Relaxed structures from a DFT study of these cases:
- a 2-atom Ti cluster on bare Si(100), with buckled dimers (p(2×2))
- a single Ti adatom on bare Si(100), with buckled dimers (p(2×2))
- a 3-atom Ti cluster on bare Si(100), with buckled dimers (p(2×2))
- a 4-atom Ti cluster on bare Si(100), with buckled dimers (p(2×2))
- a 5-atom Ti cluster on bare Si(100), with buckled dimers (p(2×2))
- a 6-atom Ti cluster on bare Si(100), with buckled dimers (p(2×2))

They can include metastable forms and reference structures, such as a clean host or a free molecule. Learned potentials proposed many of the starting structures, and made any amorphous part.

A slab (H16Si56Ti4, net moment 2 μB), relaxed in r2SCAN+rVV10 with the first 32 atoms held:
76
Lattice="10.8715 0 0 0 10.8715 0 0 0 27.7" pbc="T T F"
H 0.814 0.798 2.007
H 6.227 0.815 2
H 1.92 1.904 2.007
H 7.338 1.927 2
H 3.515 3.532 2.007
H 8.969 3.509 2
H 4.622 4.638 2.007
H 10.08 4.621 2
H 6.25 6.233 2.007
H 0.791 6.251 2
H 7.356 7.34 2.007
H 1.903 7.362 2
H 3.533 8.945 2
H 8.951 8.968 2.007
H 4.644 10.056 2
H 10.057 10.074 2.007
Si 0 0 2.928
Si 5.436 0 2.928
Si 2.718 2.718 2.928
Si 8.154 2.718 2.928
Si 0 5.436 2.928
Si 5.436 5.436 2.928
Si 2.718 8.154 2.928
Si 8.154 8.154 2.928
Si 4.077 1.359 4.287
Si 9.513 1.359 4.287
Si 1.359 4.077 4.287
Si 6.795 4.077 4.287
Si 4.077 6.795 4.287
Si 9.513 6.795 4.287
Si 1.359 9.513 4.287
Si 6.795 9.513 4.287
Si 0.012 2.717 5.635
Si 5.396 2.753 5.627
Si 8.165 5.443 5.638
Si 5.414 8.164 5.641
Si 8.153 10.864 5.629
Si 2.695 5.467 5.659
Si 0.044 8.117 5.661
Si 2.731 10.842 5.659
Si 6.695 1.313 6.938
Si 6.777 6.791 6.939
Si 9.534 9.497 6.932
Si 1.359 1.347 6.957
Si 4.044 4.103 6.976
Si 9.605 4.15 7.01
Si 1.419 6.823 7.147
Si 4.002 9.406 7.087
Si 8.112 2.757 8.138
Si 8.206 8.099 8.225
Si 2.689 2.722 8.278
Si 5.426 5.457 8.282
Si 0.048 10.801 8.271
Si 5.318 10.847 8.376
Si 0.092 5.453 8.566
Si 2.751 8.115 8.694
Si 9.505 1.284 9.568
Si 6.908 9.446 9.62
Si 6.74 4.089 9.663
Si 3.902 1.381 9.759
Si 9.463 6.9 9.78
Ti 6.832 1.347 9.918
Si 1.52 3.965 9.894
Si 1.267 9.628 9.891
Si 4.258 6.62 9.956
Ti 9.376 3.898 10.084
Si 0.31 2.207 11.116
Si 5.159 2.959 11.062
Si 7.804 5.752 11.1
Si 8.745 10.332 11.117
Si 6.074 7.713 11.202
Si 10.399 8.605 11.184
Si 2.224 0.501 11.269
Si 3.35 4.794 11.401
Ti 8.532 1.929 11.884
Ti 6.33 10.354 11.901

A slab (H16Si56Ti4, net moment 4 μB), relaxed in r2SCAN+rVV10 with the first 32 atoms held:
76
Lattice="10.8715 0 0 0 10.8715 0 0 0 27.7" pbc="T T F"
H 0.814 0.798 2.007
H 6.227 0.815 2
H 1.92 1.904 2.007
H 7.338 1.927 2
H 3.515 3.532 2.007
H 8.969 3.509 2
H 4.622 4.638 2.007
H 10.08 4.621 2
H 6.25 6.233 2.007
H 0.791 6.251 2
H 7.356 7.34 2.007
H 1.903 7.362 2
H 3.533 8.945 2
H 8.951 8.968 2.007
H 4.644 10.056 2
H 10.057 10.074 2.007
Si 0 0 2.928
Si 5.436 0 2.928
Si 2.718 2.718 2.928
Si 8.154 2.718 2.928
Si 0 5.436 2.928
Si 5.436 5.436 2.928
Si 2.718 8.154 2.928
Si 8.154 8.154 2.928
Si 4.077 1.359 4.287
Si 9.513 1.359 4.287
Si 1.359 4.077 4.287
Si 6.795 4.077 4.287
Si 4.077 6.795 4.287
Si 9.513 6.795 4.287
Si 1.359 9.513 4.287
Si 6.795 9.513 4.287
Si 2.699 0.008 5.624
Si 8.153 0.015 5.631
Si 5.409 8.175 5.626
Si 5.465 2.708 5.653
Si 10.829 2.763 5.652
Si 2.718 5.43 5.654
Si 8.183 5.405 5.656
Si 0.029 8.118 5.652
Si 1.334 1.383 6.916
Si 6.785 6.796 6.897
Si 9.531 9.522 6.915
Si 4.097 4.074 6.971
Si 4.029 9.514 6.994
Si 6.897 1.425 7.063
Si 9.518 4.088 7.143
Si 1.318 6.705 7.087
Si 0.006 0.008 8.236
Si 8.17 8.13 8.184
Si 5.415 0.095 8.281
Si 2.704 2.709 8.257
Si 5.499 5.432 8.277
Si 2.665 8.088 8.417
Si 8.235 2.706 8.599
Si 0.002 5.402 8.621
Si 6.876 9.457 9.596
Si 4.035 1.466 9.709
Si 1.278 9.581 9.699
Si 9.768 1.295 9.838
Si 6.726 4.13 9.804
Si 4.19 6.733 9.771
Si 9.38 6.925 9.751
Si 1.376 3.839 9.871
Ti 4.156 9.593 9.925
Si 3.439 4.652 10.586
Si 8.625 10.446 10.994
Si 2.397 0.342 11.059
Si 5.068 3.054 11.145
Si 5.782 7.878 11.147
Si 10.503 8.64 11.117
Si 7.68 5.826 11.156
Si 0.585 2.11 11.378
Ti 8.228 8.065 11.91
Ti 6.204 10.275 11.893
Ti 3.917 9.424 12.486

A slab (H16Si56Ti4), relaxed in PBEsol with the first 32 atoms held:
76
Lattice="10.8715 0 0 0 10.8715 0 0 0 27.7" pbc="T T F"
H 0.814 0.798 2.007
H 6.227 0.815 2
H 1.92 1.904 2.007
H 7.338 1.927 2
H 3.515 3.532 2.007
H 8.969 3.509 2
H 4.622 4.638 2.007
H 10.08 4.621 2
H 6.25 6.233 2.007
H 0.791 6.251 2
H 7.356 7.34 2.007
H 1.903 7.362 2
H 3.533 8.945 2
H 8.951 8.968 2.007
H 4.644 10.056 2
H 10.057 10.074 2.007
Si 0 0 2.928
Si 5.436 0 2.928
Si 2.718 2.718 2.928
Si 8.154 2.718 2.928
Si 0 5.436 2.928
Si 5.436 5.436 2.928
Si 2.718 8.154 2.928
Si 8.154 8.154 2.928
Si 4.077 1.359 4.287
Si 9.513 1.359 4.287
Si 1.359 4.077 4.287
Si 6.795 4.077 4.287
Si 4.077 6.795 4.287
Si 9.513 6.795 4.287
Si 1.359 9.513 4.287
Si 6.795 9.513 4.287
Si 0.017 2.71 5.638
Si 5.418 2.704 5.632
Si 2.696 5.447 5.633
Si 8.163 5.459 5.632
Si 5.42 8.182 5.633
Si 8.167 10.851 5.639
Si 0.03 8.134 5.661
Si 2.733 10.847 5.661
Si 4.038 4.066 6.926
Si 6.801 6.838 6.927
Si 6.679 1.228 6.977
Si 1.374 1.351 6.973
Si 9.639 4.196 6.976
Si 9.524 9.493 6.974
Si 1.436 6.837 7.083
Si 4.032 9.441 7.084
Si 7.97 2.902 7.939
Si 5.333 5.538 8.148
Si 2.703 2.722 8.295
Si 8.152 8.168 8.297
Si 0.022 10.849 8.289
Si 0.132 5.51 8.528
Si 5.362 10.741 8.53
Si 2.831 8.041 8.629
Si 9.466 1.405 9.442
Si 6.657 4.217 9.453
Si 1.341 9.536 9.721
Si 4.037 1.464 9.761
Ti 6.895 1.589 9.805
Ti 9.285 3.976 9.805
Si 1.558 4.062 9.842
Si 9.409 6.832 9.761
Si 6.813 9.316 9.845
Si 4.288 6.584 9.944
Si 0.178 2.478 10.993
Si 5.244 3.151 11.033
Si 7.725 5.622 11.037
Si 8.392 10.696 10.996
Si 2.31 0.588 11.105
Si 10.285 8.562 11.103
Ti 10.86 0.009 11.267
Si 3.369 4.825 11.355
Si 6.05 7.5 11.354
Ti 8.627 2.246 11.727

A slab (H16Si56Ti4), relaxed in rev-vdW-DF2 with the first 32 atoms held:
76
Lattice="10.8715 0 0 0 10.8715 0 0 0 27.7" pbc="T T F"
H 0.814 0.798 2.007
H 6.227 0.815 2
H 1.92 1.904 2.007
H 7.338 1.927 2
H 3.515 3.532 2.007
H 8.969 3.509 2
H 4.622 4.638 2.007
H 10.08 4.621 2
H 6.25 6.233 2.007
H 0.791 6.251 2
H 7.356 7.34 2.007
H 1.903 7.362 2
H 3.533 8.945 2
H 8.951 8.968 2.007
H 4.644 10.056 2
H 10.057 10.074 2.007
Si 0 0 2.928
Si 5.436 0 2.928
Si 2.718 2.718 2.928
Si 8.154 2.718 2.928
Si 0 5.436 2.928
Si 5.436 5.436 2.928
Si 2.718 8.154 2.928
Si 8.154 8.154 2.928
Si 4.077 1.359 4.287
Si 9.513 1.359 4.287
Si 1.359 4.077 4.287
Si 6.795 4.077 4.287
Si 4.077 6.795 4.287
Si 9.513 6.795 4.287
Si 1.359 9.513 4.287
Si 6.795 9.513 4.287
Si 0.01 2.724 5.638
Si 8.152 10.858 5.639
Si 5.414 2.708 5.654
Si 2.7 5.448 5.658
Si 8.16 5.462 5.653
Si 0.038 8.117 5.67
Si 5.419 8.177 5.658
Si 2.751 10.838 5.67
Si 1.391 1.371 6.948
Si 9.503 9.475 6.949
Si 6.694 1.244 7.014
Si 4.043 4.073 6.974
Si 9.623 4.181 7.013
Si 6.795 6.832 6.973
Si 1.439 6.834 7.135
Si 4.035 9.436 7.135
Si 7.967 2.904 8.031
Si 5.331 5.541 8.234
Si 0.027 10.844 8.197
Si 2.702 2.711 8.341
Si 8.159 8.169 8.342
Si 0.128 5.483 8.581
Si 5.389 10.744 8.582
Si 2.783 8.089 8.72
Si 6.668 4.206 9.524
Si 9.599 1.272 9.62
Si 4.032 1.447 9.82
Si 9.424 6.838 9.82
Si 1.237 9.634 9.764
Ti 6.976 1.537 9.916
Ti 9.336 3.894 9.914
Si 1.553 4.022 9.927
Si 6.849 9.32 9.929
Si 4.253 6.616 10.012
Si 5.263 3.094 11.121
Si 7.782 5.603 11.123
Si 2.327 0.5 11.213
Si 0.211 2.407 11.165
Si 10.371 8.546 11.209
Si 8.464 10.662 11.167
Si 3.334 4.857 11.474
Si 6.014 7.533 11.472
Ti 0.026 10.844 11.79
Ti 8.598 2.277 11.877

A slab (H16Si56Ti4), relaxed in PBEsol with the first 32 atoms held:
76
Lattice="10.8715 0 0 0 10.8715 0 0 0 27.7" pbc="T T F"
H 0.814 0.798 2.007
H 6.227 0.815 2
H 1.92 1.904 2.007
H 7.338 1.927 2
H 3.515 3.532 2.007
H 8.969 3.509 2
H 4.622 4.638 2.007
H 10.08 4.621 2
H 6.25 6.233 2.007
H 0.791 6.251 2
H 7.356 7.34 2.007
H 1.903 7.362 2
H 3.533 8.945 2
H 8.951 8.968 2.007
H 4.644 10.056 2
H 10.057 10.074 2.007
Si 0 0 2.928
Si 5.436 0 2.928
Si 2.718 2.718 2.928
Si 8.154 2.718 2.928
Si 0 5.436 2.928
Si 5.436 5.436 2.928
Si 2.718 8.154 2.928
Si 8.154 8.154 2.928
Si 4.077 1.359 4.287
Si 9.513 1.359 4.287
Si 1.359 4.077 4.287
Si 6.795 4.077 4.287
Si 4.077 6.795 4.287
Si 9.513 6.795 4.287
Si 1.359 9.513 4.287
Si 6.795 9.513 4.287
Si 8.139 0.022 5.633
Si 2.68 0.05 5.628
Si 2.737 5.405 5.638
Si 8.185 5.396 5.649
Si 0.003 8.129 5.622
Si 5.437 8.164 5.628
Si 5.472 2.701 5.656
Si 10.838 2.752 5.666
Si 6.811 6.779 6.917
Si 4.119 9.62 6.934
Si 9.547 9.553 6.902
Si 1.346 1.411 6.988
Si 4.111 4.062 6.985
Si 1.235 6.635 6.971
Si 6.894 1.43 7.079
Si 9.459 4.024 7.137
Si 2.601 8.175 8.012
Si 8.253 8.093 8.176
Si 10.843 0.035 8.266
Si 2.721 2.755 8.327
Si 5.511 5.434 8.309
Si 5.454 0.157 8.404
Si 10.849 5.295 8.562
Si 8.194 2.683 8.674
Si 4.085 6.824 9.519
Si 6.78 9.336 9.473
Si 1.285 9.541 9.635
Ti 3.955 9.386 9.723
Si 4.019 1.454 9.815
Si 9.499 6.93 9.794
Si 9.66 1.191 9.915
Si 1.47 3.93 9.933
Si 6.601 4.058 9.916
Ti 1.505 6.912 9.951
Si 7.351 6.221 10.492
Si 2.416 0.163 11.11
Si 8.375 10.35 11.068
Si 3.197 5.213 11.164
Si 5.705 7.89 11.202
Si 10.589 8.62 11.179
Si 0.665 2.027 11.344
Si 4.864 3.156 11.328
Ti 5.711 10.532 11.321
Ti 3.2 7.832 11.71

A slab (H16Si56Ti4), relaxed in rev-vdW-DF2 with the first 32 atoms held:
76
Lattice="10.8715 0 0 0 10.8715 0 0 0 27.7" pbc="T T F"
H 0.814 0.798 2.007
H 6.227 0.815 2
H 1.92 1.904 2.007
H 7.338 1.927 2
H 3.515 3.532 2.007
H 8.969 3.509 2
H 4.622 4.638 2.007
H 10.08 4.621 2
H 6.25 6.233 2.007
H 0.791 6.251 2
H 7.356 7.34 2.007
H 1.903 7.362 2
H 3.533 8.945 2
H 8.951 8.968 2.007
H 4.644 10.056 2
H 10.057 10.074 2.007
Si 0 0 2.928
Si 5.436 0 2.928
Si 2.718 2.718 2.928
Si 8.154 2.718 2.928
Si 0 5.436 2.928
Si 5.436 5.436 2.928
Si 2.718 8.154 2.928
Si 8.154 8.154 2.928
Si 4.077 1.359 4.287
Si 9.513 1.359 4.287
Si 1.359 4.077 4.287
Si 6.795 4.077 4.287
Si 4.077 6.795 4.287
Si 9.513 6.795 4.287
Si 1.359 9.513 4.287
Si 6.795 9.513 4.287
Si 2.674 0.049 5.64
Si 8.15 0.012 5.649
Si 2.728 5.417 5.642
Si 5.448 8.15 5.642
Si 10.861 8.142 5.65
Si 5.466 2.709 5.662
Si 10.84 2.745 5.673
Si 8.186 5.4 5.672
Si 4.122 9.61 6.941
Si 1.33 1.402 7.014
Si 4.086 4.066 6.986
Si 1.27 6.679 7.008
Si 6.818 6.778 6.969
Si 9.517 9.529 6.973
Si 6.898 1.433 7.077
Si 9.48 4.024 7.159
Si 2.659 8.188 8.116
Si 10.839 0.022 8.327
Si 2.717 2.747 8.34
Si 5.503 5.393 8.311
Si 8.193 8.121 8.294
Si 5.459 0.125 8.378
Si 0.007 5.324 8.585
Si 8.2 2.667 8.693
Si 4.166 6.825 9.599
Si 6.836 9.469 9.656
Si 1.347 9.561 9.682
Si 4.075 1.506 9.808
Si 9.511 6.9 9.819
Si 6.64 4.073 9.909
Ti 4.071 9.442 9.909
Si 9.67 1.191 10.002
Si 1.496 3.95 9.963
Ti 1.6 6.944 10.095
Si 7.61 5.989 10.912
Si 2.496 0.247 11.122
Si 3.285 5.16 11.232
Si 10.628 8.535 11.225
Si 5.897 7.642 11.254
Si 8.499 10.311 11.284
Si 4.955 3.134 11.376
Si 0.642 2.095 11.473
Ti 3.403 7.78 11.871
Ti 5.814 10.07 11.862

A slab (H16Si56Ti5, net moment 4 μB), relaxed in r2SCAN+rVV10 with the first 32 atoms held:
77
Lattice="10.8715 0 0 0 10.8715 0 0 0 27.7" pbc="T T F"
H 0.814 0.798 2.007
H 6.227 0.815 2
H 1.92 1.904 2.007
H 7.338 1.927 2
H 3.515 3.532 2.007
H 8.969 3.509 2
H 4.622 4.638 2.007
H 10.08 4.621 2
H 6.25 6.233 2.007
H 0.791 6.251 2
H 7.356 7.34 2.007
H 1.903 7.362 2
H 3.533 8.945 2
H 8.951 8.968 2.007
H 4.644 10.056 2
H 10.057 10.074 2.007
Si 0 0 2.928
Si 5.436 0 2.928
Si 2.718 2.718 2.928
Si 8.154 2.718 2.928
Si 0 5.436 2.928
Si 5.436 5.436 2.928
Si 2.718 8.154 2.928
Si 8.154 8.154 2.928
Si 4.077 1.359 4.287
Si 9.513 1.359 4.287
Si 1.359 4.077 4.287
Si 6.795 4.077 4.287
Si 4.077 6.795 4.287
Si 9.513 6.795 4.287
Si 1.359 9.513 4.287
Si 6.795 9.513 4.287
Si 5.41 2.744 5.64
Si 10.853 2.742 5.645
Si 8.172 5.425 5.642
Si 5.432 8.149 5.632
Si 2.708 10.87 5.637
Si 8.171 10.866 5.637
Si 2.689 5.462 5.668
Si 0.042 8.113 5.659
Si 1.334 1.359 6.944
Si 6.804 6.791 6.938
Si 9.543 9.488 6.938
Si 6.836 1.42 6.963
Si 4.047 4.097 6.981
Si 4.022 9.452 7
Si 9.565 4.135 7.066
Si 1.336 6.755 7.145
Si 5.402 0.031 8.203
Si 8.239 8.077 8.245
Si 2.632 2.756 8.287
Si 5.465 5.427 8.275
Si 0.034 10.825 8.274
Si 8.174 2.783 8.389
Si 2.712 8.146 8.526
Si 10.844 5.434 8.631
Si 3.997 1.418 9.624
Si 6.94 9.457 9.588
Si 9.588 1.312 9.667
Si 6.823 4.223 9.778
Si 4.232 6.751 9.788
Si 1.29 9.587 9.826
Si 1.332 3.891 9.885
Si 9.406 6.884 9.876
Ti 6.751 1.21 10.072
Ti 4.388 9.711 10.309
Si 3.287 4.851 10.881
Si 5.043 3.183 10.992
Si 8.847 10.243 11.043
Si 2.261 0.508 11.136
Si 6.04 7.691 11.084
Si 0.31 2.163 11.249
Si 10.512 8.541 11.221
Si 7.736 5.857 11.305
Ti 8.506 1.678 12.045
Ti 6.519 10.112 12.07
Ti 4.633 0.97 12.153

A slab (H16Si56Ti5, net moment 4 μB), relaxed in r2SCAN+rVV10 with the first 32 atoms held:
77
Lattice="10.8715 0 0 0 10.8715 0 0 0 27.7" pbc="T T F"
H 0.814 0.798 2.007
H 6.227 0.815 2
H 1.92 1.904 2.007
H 7.338 1.927 2
H 3.515 3.532 2.007
H 8.969 3.509 2
H 4.622 4.638 2.007
H 10.08 4.621 2
H 6.25 6.233 2.007
H 0.791 6.251 2
H 7.356 7.34 2.007
H 1.903 7.362 2
H 3.533 8.945 2
H 8.951 8.968 2.007
H 4.644 10.056 2
H 10.057 10.074 2.007
Si 0 0 2.928
Si 5.436 0 2.928
Si 2.718 2.718 2.928
Si 8.154 2.718 2.928
Si 0 5.436 2.928
Si 5.436 5.436 2.928
Si 2.718 8.154 2.928
Si 8.154 8.154 2.928
Si 4.077 1.359 4.287
Si 9.513 1.359 4.287
Si 1.359 4.077 4.287
Si 6.795 4.077 4.287
Si 4.077 6.795 4.287
Si 9.513 6.795 4.287
Si 1.359 9.513 4.287
Si 6.795 9.513 4.287
Si 8.166 0.006 5.639
Si 5.449 2.72 5.63
Si 8.171 5.41 5.647
Si 0.03 8.132 5.647
Si 5.426 8.146 5.638
Si 2.711 10.863 5.631
Si 10.836 2.754 5.658
Si 2.687 5.467 5.658
Si 1.337 1.355 6.924
Si 4.085 4.096 6.923
Si 6.798 6.775 6.937
Si 9.537 9.506 6.937
Si 6.868 1.433 7.019
Si 3.999 9.443 7.019
Si 9.528 4.12 7.119
Si 1.32 6.776 7.119
Si 2.69 2.747 8.196
Si 8.251 8.056 8.215
Si 5.491 10.817 8.162
Si 5.44 5.425 8.269
Si 0.012 10.868 8.269
Si 8.144 2.784 8.538
Si 2.652 8.163 8.538
Si 10.811 5.497 8.608
Si 4 1.436 9.629
Si 6.971 9.337 9.633
Si 9.548 1.249 9.74
Si 1.438 3.999 9.695
Si 4.187 6.759 9.74
Si 6.746 4.268 9.835
Si 1.168 9.562 9.835
Si 9.385 6.922 9.907
Ti 6.541 0.972 10.26
Ti 4.464 9.766 10.259
Si 2.303 0.415 11.057
Si 0.339 2.289 11.072
Si 5.021 3.134 11.056
Si 3.147 5.098 11.072
Si 6.012 7.594 11.058
Si 8.713 10.296 11.059
Si 7.724 5.868 11.327
Si 10.439 8.584 11.326
Ti 2.553 2.883 11.847
Ti 6.437 9.871 12.095
Ti 4.484 0.952 12.164

A slab (H16Si56Ti5, net moment 6 μB), relaxed in r2SCAN+rVV10 with the first 32 atoms held:
77
Lattice="10.8715 0 0 0 10.8715 0 0 0 27.7" pbc="T T F"
H 0.814 0.798 2.007
H 6.227 0.815 2
H 1.92 1.904 2.007
H 7.338 1.927 2
H 3.515 3.532 2.007
H 8.969 3.509 2
H 4.622 4.638 2.007
H 10.08 4.621 2
H 6.25 6.233 2.007
H 0.791 6.251 2
H 7.356 7.34 2.007
H 1.903 7.362 2
H 3.533 8.945 2
H 8.951 8.968 2.007
H 4.644 10.056 2
H 10.057 10.074 2.007
Si 0 0 2.928
Si 5.436 0 2.928
Si 2.718 2.718 2.928
Si 8.154 2.718 2.928
Si 0 5.436 2.928
Si 5.436 5.436 2.928
Si 2.718 8.154 2.928
Si 8.154 8.154 2.928
Si 4.077 1.359 4.287
Si 9.513 1.359 4.287
Si 1.359 4.077 4.287
Si 6.795 4.077 4.287
Si 4.077 6.795 4.287
Si 9.513 6.795 4.287
Si 1.359 9.513 4.287
Si 6.795 9.513 4.287
Si 0.012 2.727 5.636
Si 5.434 2.704 5.627
Si 8.163 5.443 5.627
Si 8.15 10.855 5.637
Si 2.688 5.469 5.659
Si 0.023 8.127 5.652
Si 5.399 8.188 5.658
Si 2.74 10.854 5.652
Si 1.375 1.354 6.945
Si 4.065 4.074 6.919
Si 6.794 6.811 6.919
Si 9.522 9.493 6.945
Si 6.735 1.294 7.004
Si 9.574 4.141 7.004
Si 1.386 6.843 7.125
Si 4.026 9.489 7.124
Si 8.192 2.68 8.192
Si 5.421 5.451 8.203
Si 0.072 10.8 8.243
Si 2.74 2.715 8.26
Si 8.157 8.132 8.26
Si 5.371 0.004 8.517
Si 10.868 5.501 8.517
Si 2.662 8.21 8.635
Si 9.601 1.271 9.57
Si 6.751 4.121 9.61
Si 1.422 3.978 9.737
Si 4.174 6.698 9.716
Si 6.894 9.45 9.737
Si 3.899 1.418 9.828
Si 9.454 6.972 9.828
Si 1.218 9.655 9.924
Ti 7.008 1.531 10.209
Ti 9.341 3.864 10.209
Si 0.501 2.192 11.026
Si 8.679 10.372 11.028
Si 5.036 3.141 11.072
Si 3.08 4.987 11.089
Si 7.731 5.836 11.072
Si 5.885 7.792 11.089
Si 2.242 0.486 11.306
Si 10.384 8.631 11.303
Ti 5.28 5.592 11.905
Ti 9.09 1.783 12.117
Ti 7.249 3.623 12.127

A slab (H16Si56Ti5, net moment 4 μB), relaxed in r2SCAN+rVV10 with the first 32 atoms held:
77
Lattice="10.8715 0 0 0 10.8715 0 0 0 27.7" pbc="T T F"
H 0.814 0.798 2.007
H 6.227 0.815 2
H 1.92 1.904 2.007
H 7.338 1.927 2
H 3.515 3.532 2.007
H 8.969 3.509 2
H 4.622 4.638 2.007
H 10.08 4.621 2
H 6.25 6.233 2.007
H 0.791 6.251 2
H 7.356 7.34 2.007
H 1.903 7.362 2
H 3.533 8.945 2
H 8.951 8.968 2.007
H 4.644 10.056 2
H 10.057 10.074 2.007
Si 0 0 2.928
Si 5.436 0 2.928
Si 2.718 2.718 2.928
Si 8.154 2.718 2.928
Si 0 5.436 2.928
Si 5.436 5.436 2.928
Si 2.718 8.154 2.928
Si 8.154 8.154 2.928
Si 4.077 1.359 4.287
Si 9.513 1.359 4.287
Si 1.359 4.077 4.287
Si 6.795 4.077 4.287
Si 4.077 6.795 4.287
Si 9.513 6.795 4.287
Si 1.359 9.513 4.287
Si 6.795 9.513 4.287
Si 0.009 2.719 5.626
Si 5.409 2.745 5.641
Si 8.155 5.446 5.633
Si 5.415 8.171 5.644
Si 2.733 10.851 5.642
Si 8.157 10.858 5.639
Si 2.689 5.467 5.666
Si 0.038 8.116 5.66
Si 1.366 1.349 6.938
Si 6.794 6.814 6.948
Si 9.532 9.484 6.943
Si 6.73 1.323 6.97
Si 4.053 4.11 6.983
Si 9.575 4.128 6.989
Si 1.395 6.819 7.15
Si 4.022 9.458 7.072
Si 8.14 2.748 8.205
Si 0.07 10.795 8.244
Si 2.721 2.694 8.274
Si 5.398 5.514 8.29
Si 8.191 8.123 8.277
Si 5.372 10.852 8.399
Si 0.003 5.434 8.522
Si 2.722 8.178 8.632
Si 9.582 1.235 9.6
Si 6.738 4.149 9.627
Si 6.842 9.433 9.684
Si 3.924 1.338 9.771
Si 1.403 3.927 9.791
Si 9.437 6.865 9.822
Si 4.262 6.81 9.895
Si 1.265 9.625 9.874
Ti 6.931 1.411 10.085
Ti 9.297 3.774 10.341
Si 3.302 4.861 10.88
Si 4.968 3.105 10.994
Si 8.793 10.187 11.033
Si 0.46 2.132 11.103
Si 7.651 5.89 11.145
Si 10.482 8.514 11.204
Si 2.281 0.435 11.283
Si 5.986 7.828 11.262
Ti 8.912 1.63 12.072
Ti 6.507 10.516 12.052
Ti 7.17 3.517 12.155

A slab (H16Si56Ti5, net moment 2 μB), relaxed in r2SCAN+rVV10 with the first 32 atoms held:
77
Lattice="10.8715 0 0 0 10.8715 0 0 0 27.7" pbc="T T F"
H 0.814 0.798 2.007
H 6.227 0.815 2
H 1.92 1.904 2.007
H 7.338 1.927 2
H 3.515 3.532 2.007
H 8.969 3.509 2
H 4.622 4.638 2.007
H 10.08 4.621 2
H 6.25 6.233 2.007
H 0.791 6.251 2
H 7.356 7.34 2.007
H 1.903 7.362 2
H 3.533 8.945 2
H 8.951 8.968 2.007
H 4.644 10.056 2
H 10.057 10.074 2.007
Si 0 0 2.928
Si 5.436 0 2.928
Si 2.718 2.718 2.928
Si 8.154 2.718 2.928
Si 0 5.436 2.928
Si 5.436 5.436 2.928
Si 2.718 8.154 2.928
Si 8.154 8.154 2.928
Si 4.077 1.359 4.287
Si 9.513 1.359 4.287
Si 1.359 4.077 4.287
Si 6.795 4.077 4.287
Si 4.077 6.795 4.287
Si 9.513 6.795 4.287
Si 1.359 9.513 4.287
Si 6.795 9.513 4.287
Si 2.667 0.063 5.623
Si 2.796 5.377 5.645
Si 5.491 8.08 5.645
Si 10.814 8.2 5.623
Si 0.023 2.707 5.654
Si 5.425 2.717 5.659
Si 8.15 5.451 5.659
Si 8.17 10.845 5.654
Si 1.317 6.746 6.793
Si 4.121 9.559 6.793
Si 6.821 1.361 6.973
Si 9.507 4.055 6.973
Si 1.335 1.367 7.102
Si 4.12 4.045 7.122
Si 6.824 6.755 7.122
Si 9.508 9.533 7.102
Si 2.291 8.58 7.813
Si 0.065 5.409 8.244
Si 5.463 10.807 8.244
Si 8.174 2.698 8.338
Si 10.799 0.073 8.514
Si 2.751 2.667 8.492
Si 5.548 5.324 8.536
Si 8.205 8.121 8.492
Ti 1.665 6.923 9.546
Ti 3.948 9.207 9.546
Si 4.061 1.151 9.765
Si 9.417 1.455 9.848
Si 1.431 4.151 9.775
Si 9.721 6.811 9.765
Si 6.721 9.44 9.775
Si 1.31 9.562 9.774
Si 6.94 3.932 9.857
Si 4.237 6.634 9.949
Si 7.681 0.39 11.138
Si 5.863 2.176 11.124
Si 10.483 3.19 11.139
Si 8.696 5.008 11.124
Si 0.081 8.187 11.309
Si 2.685 10.791 11.309
Si 2.789 5.378 11.368
Si 5.493 8.082 11.368
Ti 0.198 5.545 11.714
Ti 2.732 8.141 11.659
Ti 5.326 10.674 11.714

A slab (H16Si56Ti5, net moment 2 μB), relaxed in PBEsol with the first 32 atoms held:
77
Lattice="10.8715 0 0 0 10.8715 0 0 0 27.7" pbc="T T F"
H 0.814 0.798 2.007
H 6.227 0.815 2
H 1.92 1.904 2.007
H 7.338 1.927 2
H 3.515 3.532 2.007
H 8.969 3.509 2
H 4.622 4.638 2.007
H 10.08 4.621 2
H 6.25 6.233 2.007
H 0.791 6.251 2
H 7.356 7.34 2.007
H 1.903 7.362 2
H 3.533 8.945 2
H 8.951 8.968 2.007
H 4.644 10.056 2
H 10.057 10.074 2.007
Si 0 0 2.928
Si 5.436 0 2.928
Si 2.718 2.718 2.928
Si 8.154 2.718 2.928
Si 0 5.436 2.928
Si 5.436 5.436 2.928
Si 2.718 8.154 2.928
Si 8.154 8.154 2.928
Si 4.077 1.359 4.287
Si 9.513 1.359 4.287
Si 1.359 4.077 4.287
Si 6.795 4.077 4.287
Si 4.077 6.795 4.287
Si 9.513 6.795 4.287
Si 1.359 9.513 4.287
Si 6.795 9.513 4.287
Si 8.165 0.006 5.632
Si 5.45 2.72 5.627
Si 8.176 5.408 5.647
Si 0.034 8.127 5.646
Si 5.426 8.148 5.631
Si 2.711 10.863 5.627
Si 10.832 2.758 5.655
Si 2.683 5.471 5.655
Si 1.332 1.356 6.912
Si 4.085 4.1 6.912
Si 6.801 6.78 6.925
Si 9.533 9.502 6.926
Si 6.878 1.44 7.006
Si 3.991 9.434 7.005
Si 9.532 4.122 7.125
Si 1.319 6.772 7.125
Si 5.483 10.824 8.117
Si 2.683 2.754 8.174
Si 5.44 5.434 8.248
Si 8.25 8.057 8.216
Si 0.003 10.868 8.248
Si 8.136 2.792 8.532
Si 2.645 8.172 8.532
Si 10.807 5.501 8.629
Si 4.024 1.413 9.543
Si 6.926 9.383 9.565
Si 9.542 1.248 9.717
Si 1.445 3.991 9.687
Si 4.189 6.766 9.718
Si 6.748 4.283 9.811
Si 1.153 9.56 9.81
Si 9.373 6.934 9.914
Ti 6.545 1.023 10.204
Ti 4.415 9.765 10.208
Si 2.289 0.403 11.021
Si 0.37 2.24 11.035
Si 5.034 3.146 11.022
Si 3.197 5.066 11.034
Si 5.988 7.626 11.047
Si 8.682 10.32 11.045
Si 7.686 5.906 11.297
Si 10.401 8.623 11.295
Ti 2.585 2.852 11.768
Ti 4.487 0.949 12.019
Ti 6.448 9.86 11.998
